Relaxed structures from a DFT study of O on Si's site at the stacking fault (4,1) on (0001) in SiC (P63mc); 4H polytype

They can include metastable forms, forms that only their symmetry keeps from distorting, and reference structures, such as a clean host or a free molecule. Many lattices were held, and may come from another functional. Learned potentials proposed many of the starting structures, and made any amorphous part.

A periodic cell with the fault and a point defect at one site (108 C, 1 O and 107 Si atoms), relaxed in r2SCAN:
216
Lattice="9.2277 -5.3276 0 0 10.6552 0 0 0 22.6585" pbc="T T T"
Si 4.627 -2.673 0.001
Si 6.166 -0.008 0.002
Si 7.704 2.657 0.001
C 4.622 -2.668 1.894
C 7.698 -2.669 1.891
C 0.007 -0.003 1.891
C 3.083 -0.003 1.891
C 6.16 -0.004 1.894
C 1.546 2.66 1.889
C 4.621 2.659 1.891
C 7.697 2.66 1.893
C 0.009 5.323 1.891
C 3.082 5.323 1.891
C 6.158 5.322 1.891
C 1.546 7.989 1.891
Si 6.159 -3.556 2.517
Si 1.544 -0.89 2.517
Si 4.62 -0.891 2.518
Si 7.697 -0.892 2.517
Si 0.007 1.773 2.517
Si 3.082 1.773 2.517
Si 6.158 1.772 2.518
Si 1.545 4.435 2.517
Si 4.619 4.436 2.517
Si 7.696 4.436 2.517
Si 0.007 7.1 2.517
Si 3.082 7.1 2.517
C 6.153 -3.552 4.405
C 1.539 -0.888 4.404
C 4.615 -0.888 4.405
C 7.69 -0.888 4.405
C 0.001 1.776 4.405
C 3.077 1.776 4.405
C 6.152 1.775 4.405
C 1.538 4.439 4.405
C 4.614 4.439 4.404
C 7.69 4.44 4.404
C 0.001 7.103 4.405
C 3.077 7.103 4.404
Si 7.689 -4.439 5.037
Si 3.076 -1.775 5.037
Si 6.151 -1.775 5.038
Si 9.226 -1.775 5.039
Si 1.538 0.889 5.037
Si 4.614 0.888 5.038
Si 7.689 0.888 5.038
Si 3.075 3.552 5.037
Si 6.151 3.551 5.037
Si 1.538 6.216 5.036
Si 4.614 6.216 5.036
Si 0 8.88 5.036
C 7.683 -4.436 6.929
C 3.071 -1.77 6.93
C 6.145 -1.772 6.933
C 9.218 -1.77 6.934
C 1.532 0.893 6.931
C 4.608 0.892 6.932
C 7.683 0.892 6.933
C 3.069 3.555 6.931
C 6.145 3.554 6.93
C 9.223 3.556 6.93
C 1.532 6.22 6.929
C 4.608 6.218 6.93
Si 6.145 -3.548 7.557
Si 9.219 -3.546 7.555
Si 1.533 -0.882 7.556
Si 4.607 -0.883 7.56
Si 7.679 -0.881 7.564
Si 3.069 1.78 7.557
Si 6.144 1.779 7.56
Si 9.222 1.781 7.556
Si 1.53 4.445 7.555
Si 4.607 4.442 7.556
Si 7.682 4.443 7.553
Si 3.07 7.109 7.553
C 6.14 -3.546 9.445
C 9.213 -3.543 9.441
C 1.528 -0.878 9.445
C 3.064 1.783 9.446
C 9.217 1.784 9.444
C 1.523 4.449 9.441
C 4.601 4.444 9.445
C 7.676 4.444 9.439
C 3.065 7.114 9.439
C 4.601 -0.879 9.451
C 7.669 -0.875 9.459
C 6.138 1.783 9.451
Si 4.602 -2.656 10.072
Si 7.675 -2.655 10.074
Si 3.065 0.011 10.078
Si 6.126 0.015 10.095
Si 9.214 0.01 10.074
Si 1.523 2.673 10.067
Si 4.6 2.669 10.078
Si 7.678 2.671 10.072
Si 3.062 5.339 10.062
Si 6.139 5.332 10.07
Si 9.212 5.335 10.062
Si 1.528 8.001 10.07
C 3.058 5.347 11.943
C 9.202 5.333 11.943
C 4.601 -2.654 11.959
C 7.671 -2.652 11.962
C 3.057 0.012 11.972
C 6.109 0.025 12.007
C 9.208 0.011 11.962
C 1.52 2.674 11.95
C 4.594 2.675 11.972
C 7.675 2.67 11.959
C 6.136 5.333 11.959
C 1.526 8.003 11.959
Si 3.065 -1.768 12.59
Si 6.132 -1.764 12.596
Si 9.213 -1.767 12.583
Si 1.519 0.902 12.577
Si 4.55 0.925 12.648
Si 7.67 0.899 12.595
Si 3.055 3.562 12.577
Si 6.14 3.558 12.589
Si 9.214 3.561 12.582
Si 1.523 6.226 12.583
Si 4.599 6.224 12.582
Si 7.674 6.224 12.583
C 1.362 0.792 14.401
C 3.071 3.754 14.401
C 6.142 -1.764 14.481
C 9.213 -1.767 14.469
C 7.674 0.891 14.481
C 9.213 3.542 14.469
C 6.152 3.555 14.477
C 1.522 6.229 14.47
C 4.615 6.234 14.469
C 7.671 6.224 14.47
C 3.074 8.878 14.477
C 4.586 0.904 14.61
Si 6.147 -3.543 15.104
Si 9.223 -3.537 15.097
Si 4.602 -0.907 15.141
Si 7.683 -0.884 15.107
Si 6.162 1.796 15.141
Si 9.218 1.776 15.104
Si 1.523 4.437 15.097
Si 4.623 4.448 15.096
Si 7.691 4.446 15.1
Si 3.071 7.099 15.1
Si 1.536 9.755 15.096
O 3.348 1.615 15.318
C 3.185 1.712 16.926
C 6.173 -3.564 16.997
C 4.638 -0.92 17.019
C 7.706 -0.897 17
C 0.024 1.769 16.985
C 6.191 1.772 17.019
C 1.556 4.423 16.985
C 4.644 4.438 16.984
C 7.71 4.432 16.993
C 0.021 7.091 16.997
C 3.093 7.091 16.993
C 1.555 9.742 16.984
Si 7.714 -4.451 17.62
Si 6.177 -1.797 17.634
Si 4.681 0.849 17.642
Si 1.573 0.865 17.559
Si 7.721 0.877 17.634
Si 0.021 3.54 17.619
Si 3.113 3.533 17.558
Si 6.175 3.548 17.63
Si 1.56 6.201 17.619
Si 4.633 6.207 17.621
Si 0.017 8.867 17.622
Si 3.091 8.861 17.63
C 7.712 -4.45 19.513
C 6.173 -1.79 19.523
C 1.572 0.882 19.475
C 4.64 0.873 19.523
C 7.712 0.877 19.523
C 0.018 3.542 19.51
C 3.098 3.525 19.475
C 6.172 3.543 19.519
C 1.558 6.202 19.512
C 4.632 6.204 19.514
C 0.019 8.869 19.514
C 3.093 8.866 19.519
Si 1.558 -0.894 20.128
Si 4.633 -0.904 20.146
Si 7.71 -0.9 20.144
Si 0.026 1.765 20.124
Si 3.098 1.763 20.127
Si 6.176 1.767 20.146
Si 1.56 4.423 20.124
Si 4.629 4.425 20.128
Si 7.71 4.431 20.141
Si 0.022 7.093 20.142
Si 3.094 7.091 20.141
Si 6.172 7.09 20.142
C 1.552 -0.891 22.019
C 4.628 -0.897 22.03
C 7.705 -0.897 22.029
C 0.018 1.766 22.016
C 3.09 1.768 22.017
C 6.167 1.768 22.03
C 1.556 4.429 22.016
C 4.624 4.429 22.019
C 7.704 4.432 22.027
C 0.016 7.097 22.027
C 3.09 7.095 22.027
C 6.166 7.094 22.027
Si 7.706 -2.674 22.655
Si 0.014 -0.006 22.655
Si 3.089 -0.006 22.655
Si 1.553 2.656 22.652
Si 4.626 2.656 22.655
Si 0.016 5.319 22.655
Si 3.088 5.319 22.655
Si 6.163 5.318 22.655
Si 1.552 7.987 22.656

A periodic cell with the fault and a point defect at one site (108 C, 1 O and 107 Si atoms), relaxed in r2SCAN:
216
Lattice="9.2277 -5.3276 0 0 10.6552 0 0 0 22.6585" pbc="T T T"
Si 4.614 -2.663 0.005
Si 7.69 -2.663 0.005
Si 0 0.001 0.005
Si 3.076 0.001 0.004
Si 6.152 0.001 0.005
Si 1.538 2.664 0.005
Si 4.614 2.665 0.005
Si 7.69 2.665 0.005
Si 0 5.328 0.006
Si 3.076 5.328 0.005
Si 6.152 5.329 0.005
Si 1.538 7.992 0.004
C 4.614 -2.663 1.898
C 7.689 -2.663 1.898
C 0 0.001 1.898
C 3.076 0.001 1.897
C 6.152 0.001 1.898
C 1.538 2.664 1.898
C 4.614 2.665 1.898
C 7.69 2.664 1.898
C 0 5.327 1.899
C 3.076 5.327 1.898
C 6.152 5.329 1.898
C 1.538 7.991 1.897
Si 6.152 -3.551 2.521
Si 1.538 -0.888 2.519
Si 4.614 -0.887 2.52
Si 7.689 -0.887 2.521
Si 0 1.777 2.52
Si 3.076 1.777 2.52
Si 6.152 1.777 2.521
Si 1.538 4.44 2.521
Si 4.614 4.44 2.521
Si 7.689 4.441 2.52
Si 0 7.103 2.52
Si 3.076 7.103 2.519
C 6.152 -3.551 4.409
C 1.538 -0.888 4.406
C 4.615 -0.887 4.407
C 7.689 -0.888 4.409
C 0 1.777 4.407
C 3.077 1.777 4.407
C 6.152 1.776 4.409
C 1.538 4.44 4.409
C 4.615 4.44 4.409
C 7.689 4.44 4.407
C -0.001 7.103 4.406
C 3.077 7.103 4.406
Si 7.69 -4.439 5.038
Si 3.078 -1.777 5.033
Si 6.152 -1.775 5.039
Si 1.538 0.889 5.035
Si 4.614 0.889 5.038
Si 7.689 0.888 5.039
Si 0 3.553 5.039
Si 3.077 3.553 5.039
Si 6.152 3.552 5.039
Si 9.226 3.55 5.033
Si 1.538 6.217 5.036
Si 4.615 6.216 5.039
C 7.69 -4.439 6.932
C 3.079 -1.778 6.923
C 6.152 -1.775 6.934
C 1.538 0.888 6.927
C 4.614 0.889 6.932
C 7.688 0.888 6.933
C 9.225 3.549 6.923
C 0 3.554 6.932
C 3.077 3.554 6.932
C 6.152 3.552 6.934
C 1.538 6.22 6.927
C 4.616 6.215 6.933
Si 1.538 9.761 7.533
Si 6.153 -3.551 7.558
Si 4.612 -0.888 7.553
Si 7.688 -0.887 7.56
Si 0.001 1.777 7.552
Si 3.075 1.777 7.552
Si 6.151 1.776 7.559
Si 9.227 1.776 7.553
Si 1.538 4.445 7.551
Si 4.616 4.44 7.56
Si 7.692 4.44 7.552
Si 3.077 7.103 7.553
C 6.154 -3.55 9.448
C 4.607 -0.887 9.445
C 0.004 1.775 9.44
C 3.073 1.775 9.44
C 6.15 1.777 9.448
C 9.225 1.774 9.442
C 7.697 4.44 9.444
C 1.538 4.451 9.434
C 3.079 7.102 9.442
C 1.538 9.751 9.41
C 7.684 -0.888 9.45
C 4.62 4.44 9.45
Si 0.024 -0.006 10.035
Si 3.052 -0.006 10.035
Si 4.613 -2.663 10.071
Si 7.694 -2.664 10.074
Si 6.14 0.001 10.074
Si 9.225 -0.001 10.074
Si 1.538 2.666 10.063
Si 4.61 2.663 10.075
Si 7.691 2.664 10.071
Si 3.08 5.327 10.074
Si 6.164 5.329 10.074
Si 1.538 7.981 10.063
C 0.123 -0.046 11.921
C 2.953 -0.046 11.921
C 1.538 2.86 11.895
C 4.613 -2.657 11.96
C 7.697 -2.661 11.964
C 6.097 0.003 11.963
C 9.207 0.009 11.963
C 4.607 2.666 11.964
C 7.691 2.67 11.96
C 3.097 5.336 11.963
C 6.207 5.33 11.963
C 1.538 7.958 11.955
O 1.537 0.585 12.353
Si 7.775 -4.427 12.598
Si 6.146 -1.775 12.591
Si 9.221 -1.773 12.602
Si 4.529 0.9 12.598
Si 7.662 0.893 12.591
Si 3.083 3.555 12.602
Si 6.158 3.553 12.591
Si 1.538 6.197 12.589
Si 4.642 6.221 12.591
Si 0.025 8.847 12.593
Si 3.052 8.847 12.593
C 7.706 -4.438 14.477
C 6.15 -1.773 14.476
C 9.223 -1.768 14.484
C 4.598 0.89 14.477
C 7.681 0.891 14.475
C 3.081 3.56 14.484
C 6.154 3.555 14.476
C 1.538 6.212 14.476
C 4.622 6.218 14.475
C 0.005 8.875 14.474
C 3.072 8.875 14.474
C 1.538 0.894 14.693
Si 6.159 -3.55 15.104
Si 4.607 -0.888 15.106
Si 7.687 -0.883 15.11
Si 0.001 1.787 15.116
Si 3.075 1.787 15.116
Si 6.144 1.778 15.104
Si 9.227 1.773 15.106
Si 1.538 4.439 15.112
Si 4.618 4.444 15.11
Si 7.697 4.44 15.106
Si 3.077 7.1 15.106
Si 1.538 9.765 15.113
C 6.153 -3.55 16.997
C 9.218 -3.541 17.019
C 4.611 -0.886 16.999
C 7.687 -0.884 17.001
C 3.086 1.787 17.019
C 6.151 1.778 16.997
C 9.226 1.775 16.999
C 1.538 4.44 17.004
C 4.617 4.444 17.001
C 7.692 4.441 16.999
C 3.077 7.102 16.999
C 1.538 9.755 17.015
Si 7.689 -4.437 17.634
Si 6.151 -1.774 17.628
Si 9.225 -1.77 17.636
Si 1.538 0.89 17.621
Si 4.615 0.891 17.634
Si 7.688 0.89 17.628
Si 3.079 3.557 17.636
Si 6.153 3.554 17.628
Si 1.538 6.216 17.63
Si 4.616 6.218 17.628
Si 0 8.877 17.634
Si 3.076 8.877 17.634
C 3.078 -1.776 19.526
C 6.152 -1.775 19.522
C 1.538 0.889 19.521
C 4.616 0.888 19.526
C 7.689 0.89 19.522
C 0 3.556 19.528
C 3.076 3.556 19.528
C 6.152 3.553 19.522
C 9.226 3.552 19.526
C 1.538 6.218 19.523
C 4.614 6.217 19.522
C 7.688 6.215 19.526
Si 6.152 -3.55 20.147
Si 1.538 -0.886 20.145
Si 4.615 -0.888 20.148
Si 7.689 -0.886 20.147
Si 0.001 1.777 20.146
Si 3.075 1.777 20.145
Si 6.152 1.777 20.147
Si 1.538 4.443 20.149
Si 4.614 4.442 20.147
Si 7.689 4.44 20.148
Si -0.001 7.105 20.147
Si 3.077 7.105 20.147
C 6.152 -3.551 22.034
C 1.538 -0.887 22.033
C 4.614 -0.887 22.034
C 7.689 -0.887 22.034
C 0 1.777 22.033
C 3.076 1.777 22.033
C 6.152 1.777 22.034
C 1.538 4.441 22.035
C 4.615 4.441 22.034
C 7.689 4.44 22.035
C 0 7.104 22.034
C 3.076 7.104 22.034

A periodic cell with the fault and a point defect at one site (108 C, 1 O and 107 Si atoms), relaxed in r2SCAN:
216
Lattice="9.2277 -5.3276 0 0 10.6552 0 0 0 22.6585" pbc="T T T"
Si 7.686 -2.665 0.001
Si 3.073 -0.001 0
Si 6.149 -0.001 0.001
Si 9.224 -0.001 0.002
Si 1.535 2.662 0
Si 4.611 2.663 0
Si 7.687 2.663 0.002
Si 3.072 5.327 0.001
Si 6.148 5.327 0.002
Si 9.225 5.327 0.001
Si 1.535 7.991 0.001
Si 4.61 7.99 0.001
C 7.686 -2.665 1.894
C 3.073 -0.002 1.893
C 6.149 -0.002 1.894
C 9.224 -0.001 1.895
C 1.535 2.663 1.894
C 4.611 2.662 1.893
C 7.688 2.662 1.894
C 3.073 5.326 1.894
C 6.149 5.327 1.895
C 9.225 5.326 1.894
C 1.535 7.99 1.894
C 4.611 7.989 1.894
Si 9.224 -3.553 2.516
Si 4.611 -0.89 2.516
Si 7.687 -0.889 2.517
Si 3.073 1.774 2.515
Si 6.15 1.774 2.516
Si 9.225 1.774 2.517
Si 1.535 4.438 2.516
Si 4.611 4.439 2.516
Si 7.687 4.438 2.517
Si 3.073 7.102 2.517
Si 6.149 7.102 2.518
Si 1.535 9.766 2.516
C 9.224 -3.554 4.404
C 4.612 -0.891 4.403
C 7.687 -0.89 4.405
C 3.074 1.774 4.402
C 6.151 1.773 4.402
C 9.226 1.773 4.405
C 1.535 4.438 4.403
C 4.612 4.439 4.402
C 7.687 4.437 4.404
C 3.073 7.101 4.405
C 6.149 7.102 4.405
C 1.535 9.764 4.403
Si 6.149 -1.778 5.035
Si 9.225 -1.778 5.034
Si 1.535 0.885 5.03
Si 4.613 0.885 5.029
Si 7.688 0.885 5.035
Si 6.148 3.549 5.031
Si 9.225 3.549 5.035
Si 3.074 3.551 5.029
Si 1.536 6.213 5.035
Si 4.612 6.214 5.035
Si 7.686 6.213 5.035
Si 3.073 8.877 5.034
C 6.149 -1.778 6.93
C 9.225 -1.78 6.928
C 1.536 0.885 6.922
C 4.615 0.884 6.919
C 7.689 0.884 6.929
C 6.146 3.547 6.923
C 9.224 3.547 6.928
C 3.074 3.552 6.919
C 1.536 6.212 6.93
C 4.612 6.214 6.929
C 7.685 6.212 6.928
C 3.073 8.876 6.928
Si 9.225 -3.556 7.548
Si 4.61 -0.889 7.549
Si 3.079 1.776 7.529
Si 6.151 1.772 7.549
Si 1.536 4.435 7.548
Si 4.611 4.438 7.549
Si 7.683 4.434 7.547
Si 1.534 9.764 7.548
Si 7.687 -0.892 7.554
Si 9.226 1.771 7.556
Si 3.073 7.101 7.554
Si 6.148 7.102 7.556
C 4.607 -0.885 9.441
C 7.687 -0.894 9.443
C 0 1.77 9.436
C 3.087 1.78 9.406
C 6.153 1.771 9.437
C 1.539 4.43 9.44
C 4.611 4.44 9.437
C 7.677 4.431 9.43
C 0 7.095 9.446
C 3.071 7.101 9.443
C 6.146 7.105 9.446
C 1.534 9.767 9.436
Si 3.066 0.02 10.032
Si 1.552 2.642 10.031
Si 4.604 -2.658 10.07
Si 7.69 -2.67 10.07
Si 6.148 -0.003 10.067
Si 4.621 2.666 10.059
Si 7.69 2.658 10.07
Si 0.002 5.313 10.07
Si 3.074 5.323 10.067
Si 6.148 5.328 10.069
Si 9.223 5.323 10.059
Si 1.534 7.992 10.07
C 3.051 0.126 11.918
C 1.636 2.577 11.917
C 9.056 5.227 11.891
C 7.688 -2.674 11.96
C 4.581 -2.621 11.959
C 6.143 -0.006 11.955
C 7.689 2.638 11.959
C 4.64 2.677 11.95
C 0.022 5.275 11.959
C 3.068 5.32 11.955
C 6.131 5.338 11.959
C 1.53 7.993 11.96
O 1.797 1.035 12.349
Si 6.145 -1.775 12.587
Si 3.02 -1.712 12.594
Si 4.627 0.922 12.589
Si 7.697 0.857 12.586
Si 0.029 3.469 12.594
Si 3.113 3.543 12.589
Si 9.226 3.541 12.598
Si 6.165 3.558 12.585
Si 1.537 6.207 12.587
Si 4.592 6.234 12.586
Si 7.681 6.217 12.598
C 3.064 -1.766 14.472
C 6.145 -1.778 14.472
C 4.613 0.892 14.47
C 7.689 0.877 14.471
C 0.004 3.535 14.472
C 3.079 3.548 14.47
C 9.221 3.541 14.48
C 6.153 3.551 14.471
C 1.534 6.21 14.472
C 4.605 6.219 14.471
C 7.677 6.214 14.479
C 1.53 0.882 14.69
Si 9.215 -3.561 15.111
Si 4.607 -0.884 15.102
Si 7.689 -0.897 15.1
Si 3.075 1.775 15.109
Si 6.153 1.774 15.103
Si 9.223 1.768 15.106
Si 1.539 4.431 15.102
Si 4.613 4.44 15.103
Si 7.687 4.438 15.108
Si 3.068 7.106 15.1
Si 6.143 7.102 15.106
Si 1.524 9.76 15.112
C 9.21 -3.55 17.014
C 4.608 -0.888 16.995
C 7.686 -0.892 16.993
C 3.084 1.781 17.011
C 6.151 1.774 16.995
C 9.223 1.77 16.997
C 1.535 4.435 16.995
C 4.611 4.44 16.995
C 7.686 4.438 17
C 3.071 7.102 16.993
C 6.144 7.102 16.997
C 1.531 9.752 17.015
Si 6.147 -1.777 17.624
Si 9.222 -1.777 17.629
Si 1.533 0.886 17.617
Si 4.613 0.888 17.63
Si 7.686 0.884 17.625
Si 9.221 3.545 17.632
Si 3.075 3.552 17.63
Si 6.148 3.55 17.626
Si 1.534 6.212 17.625
Si 4.608 6.215 17.624
Si 7.681 6.214 17.632
Si 3.071 8.876 17.629
C 6.149 -1.777 19.518
C 9.224 -1.775 19.522
C 1.534 0.887 19.517
C 4.612 0.885 19.522
C 7.686 0.886 19.518
C 6.147 3.55 19.519
C 9.221 3.549 19.524
C 3.072 3.553 19.522
C 1.535 6.215 19.518
C 4.609 6.215 19.518
C 7.683 6.213 19.523
C 3.074 8.878 19.522
Si 9.224 -3.554 20.141
Si 4.611 -0.89 20.144
Si 7.686 -0.889 20.143
Si 3.071 1.774 20.141
Si 6.149 1.774 20.143
Si 9.224 1.774 20.143
Si 1.534 4.44 20.144
Si 4.61 4.439 20.143
Si 7.684 4.438 20.145
Si 3.072 7.102 20.143
Si 6.147 7.102 20.143
Si 1.534 9.767 20.141
C 9.224 -3.553 22.029
C 4.611 -0.889 22.03
C 7.686 -0.889 22.03
C 3.073 1.775 22.029
C 6.149 1.775 22.03
C 9.225 1.774 22.03
C 1.535 4.439 22.031
C 4.611 4.439 22.03
C 7.686 4.438 22.032
C 3.072 7.102 22.03
C 6.148 7.103 22.03
C 1.535 9.766 22.029

A periodic cell with the fault and a point defect at one site (108 C, 1 O and 107 Si atoms), relaxed in r2SCAN:
216
Lattice="9.2277 -5.3276 0 0 10.6552 0 0 0 22.6585" pbc="T T T"
Si 4.614 -2.659 0
Si 7.69 -2.659 0.001
Si 0.001 0.005 0
Si 3.076 0.005 0
Si 6.152 0.004 0
Si 1.538 2.669 0.001
Si 4.614 2.668 0.001
Si 7.691 2.668 0
Si 0.001 5.333 0
Si 3.076 5.333 0
Si 6.153 5.332 0
Si 1.538 7.997 0
C 7.691 -2.666 1.894
C 0.001 -0.001 1.894
C 3.076 -0.001 1.894
C 6.152 -0.002 1.894
C 1.539 2.663 1.894
C 4.614 2.662 1.894
C 7.691 2.662 1.895
C 0.001 5.326 1.894
C 3.076 5.326 1.894
C 6.152 5.325 1.894
C 1.539 7.99 1.894
C 4.614 7.989 1.895
Si 4.614 -0.891 2.519
Si 7.691 -0.891 2.519
Si 0.001 1.774 2.519
Si 3.076 1.774 2.52
Si 6.152 1.772 2.519
Si 1.539 4.437 2.52
Si 4.614 4.437 2.519
Si 7.691 4.437 2.519
Si 0.002 7.1 2.52
Si 3.076 7.1 2.521
Si 6.152 7.1 2.519
Si 1.539 9.765 2.519
C 4.615 -0.897 4.406
C 7.692 -0.897 4.407
C 0.001 1.768 4.407
C 3.076 1.768 4.407
C 6.152 1.766 4.406
C 1.539 4.429 4.409
C 4.613 4.431 4.407
C 7.69 4.431 4.406
C 0.002 7.093 4.409
C 3.075 7.092 4.409
C 6.153 7.094 4.406
C 1.539 9.759 4.406
Si 6.154 -1.786 5.036
Si 1.539 0.878 5.039
Si 4.613 0.879 5.039
Si 7.69 0.878 5.039
Si 0.002 3.542 5.042
Si 3.075 3.542 5.042
Si 6.151 3.541 5.036
Si 1.538 6.2 5.046
Si 4.615 6.205 5.039
Si 7.692 6.206 5.039
Si 0.001 8.868 5.037
Si 3.076 8.868 5.037
C 6.156 -1.793 6.927
C 1.538 0.872 6.933
C 4.611 0.872 6.933
C 7.689 0.872 6.933
C 0.001 3.534 6.939
C 3.075 3.534 6.939
C 6.149 3.535 6.927
C 1.538 6.189 6.946
C 4.616 6.2 6.933
C 7.693 6.2 6.933
C 0.001 8.86 6.929
C 3.076 8.86 6.928
Si 4.617 -0.908 7.548
Si 7.688 4.42 7.548
Si 7.69 -0.904 7.559
Si 0.004 1.759 7.564
Si 3.073 1.759 7.564
Si 6.149 1.76 7.557
Si 1.538 4.408 7.582
Si 4.614 4.423 7.559
Si 0 7.084 7.56
Si 3.077 7.085 7.56
Si 6.155 7.087 7.557
Si 1.538 9.748 7.552
C 4.622 -0.916 9.428
C 7.691 -0.907 9.446
C 6.147 1.756 9.444
C 4.613 4.421 9.446
C 7.682 4.412 9.428
C 0.001 7.079 9.447
C 3.076 7.079 9.447
C 6.156 7.084 9.444
C 1.538 9.744 9.433
C 0.001 1.751 9.457
C 3.075 1.751 9.457
C 1.538 4.388 9.493
Si 7.691 -2.681 10.077
Si 3.073 -0.026 10.061
Si 6.15 -0.019 10.07
Si 1.538 2.587 10.136
Si 4.613 2.647 10.077
Si 7.688 2.643 10.068
Si 0 5.303 10.081
Si 3.076 5.303 10.081
Si 6.154 5.308 10.07
Si 1.538 7.972 10.069
Si 4.616 7.971 10.068
Si 0.004 10.629 10.061
C 3.243 -0.106 11.884
C 9.06 5.221 11.884
C 7.687 -2.668 11.966
C 6.164 -0.009 11.958
C 7.684 2.641 11.955
C 4.616 2.66 11.966
C 0.004 5.313 11.967
C 3.072 5.313 11.966
C 6.14 5.318 11.958
C 1.538 7.973 11.956
C 4.619 7.968 11.955
C 1.538 2.636 12.1
Si 6.146 -1.78 12.583
Si 9.202 -1.775 12.62
Si 4.618 0.888 12.584
Si 7.691 0.878 12.586
Si 6.157 3.548 12.583
Si 3.1 3.553 12.62
Si 1.538 6.207 12.586
Si 4.612 6.205 12.586
Si 7.686 6.215 12.583
Si 0.005 8.866 12.575
Si 3.071 8.866 12.575
O 1.538 1.203 12.815
C 1.538 1.021 14.406
C 7.687 -4.419 14.469
C 3.075 -1.755 14.457
C 6.148 -1.757 14.472
C 9.21 -1.738 14.492
C 4.616 0.908 14.469
C 7.689 0.91 14.474
C 3.093 3.59 14.492
C 6.155 3.571 14.472
C 1.538 6.232 14.472
C 4.614 6.238 14.474
C 0.001 8.9 14.457
Si 1.538 -0.835 15.018
Si 6.149 -3.53 15.101
Si 9.203 -3.505 15.097
Si 4.611 -0.867 15.095
Si 7.677 -0.858 15.112
Si 3.1 1.823 15.097
Si 6.154 1.798 15.101
Si 1.537 4.463 15.11
Si 4.626 4.47 15.112
Si 7.693 4.461 15.095
Si 0.003 7.125 15.099
Si 3.072 7.126 15.099
C 1.538 -0.843 16.942
C 6.152 -3.532 16.994
C 4.614 -0.869 16.988
C 7.686 -0.866 17.001
C -0.001 1.796 16.988
C 3.076 1.797 16.988
C 6.152 1.796 16.994
C 1.538 4.46 16.998
C 4.618 4.462 17.001
C 7.689 4.459 16.988
C 0.002 7.125 16.991
C 3.074 7.125 16.991
Si 7.689 -4.422 17.621
Si 6.149 -1.758 17.625
Si 9.226 -1.755 17.624
Si 3.071 -1.748 17.603
Si 1.538 0.912 17.614
Si 4.614 0.905 17.621
Si 7.69 0.91 17.625
Si 3.078 3.573 17.624
Si 6.154 3.57 17.625
Si 1.538 6.237 17.623
Si 4.614 6.238 17.625
Si 0.005 8.907 17.603
C 7.69 -4.426 19.514
C 3.071 -1.759 19.503
C 6.15 -1.762 19.517
C 1.538 0.902 19.509
C 4.614 0.902 19.514
C 7.691 0.903 19.517
C -0.001 3.564 19.516
C 3.077 3.565 19.516
C 6.154 3.565 19.517
C 1.538 6.229 19.515
C 4.613 6.23 19.517
C 0.005 8.896 19.503
Si 6.152 -3.539 20.141
Si 1.538 -0.874 20.136
Si 4.611 -0.876 20.137
Si 7.689 -0.875 20.141
Si 0 1.788 20.139
Si 3.076 1.788 20.139
Si 6.152 1.788 20.141
Si 1.538 4.452 20.14
Si 4.615 4.452 20.141
Si 7.693 4.452 20.137
Si 0.002 7.119 20.137
Si 3.075 7.118 20.137
C 6.153 -3.546 22.028
C 1.538 -0.882 22.025
C 4.613 -0.882 22.025
C 7.69 -0.882 22.027
C 0.001 1.782 22.026
C 3.076 1.782 22.026
C 6.152 1.782 22.028
C 1.538 4.446 22.027
C 4.614 4.446 22.028
C 7.692 4.445 22.025
C 0.001 7.111 22.025
C 3.076 7.111 22.025
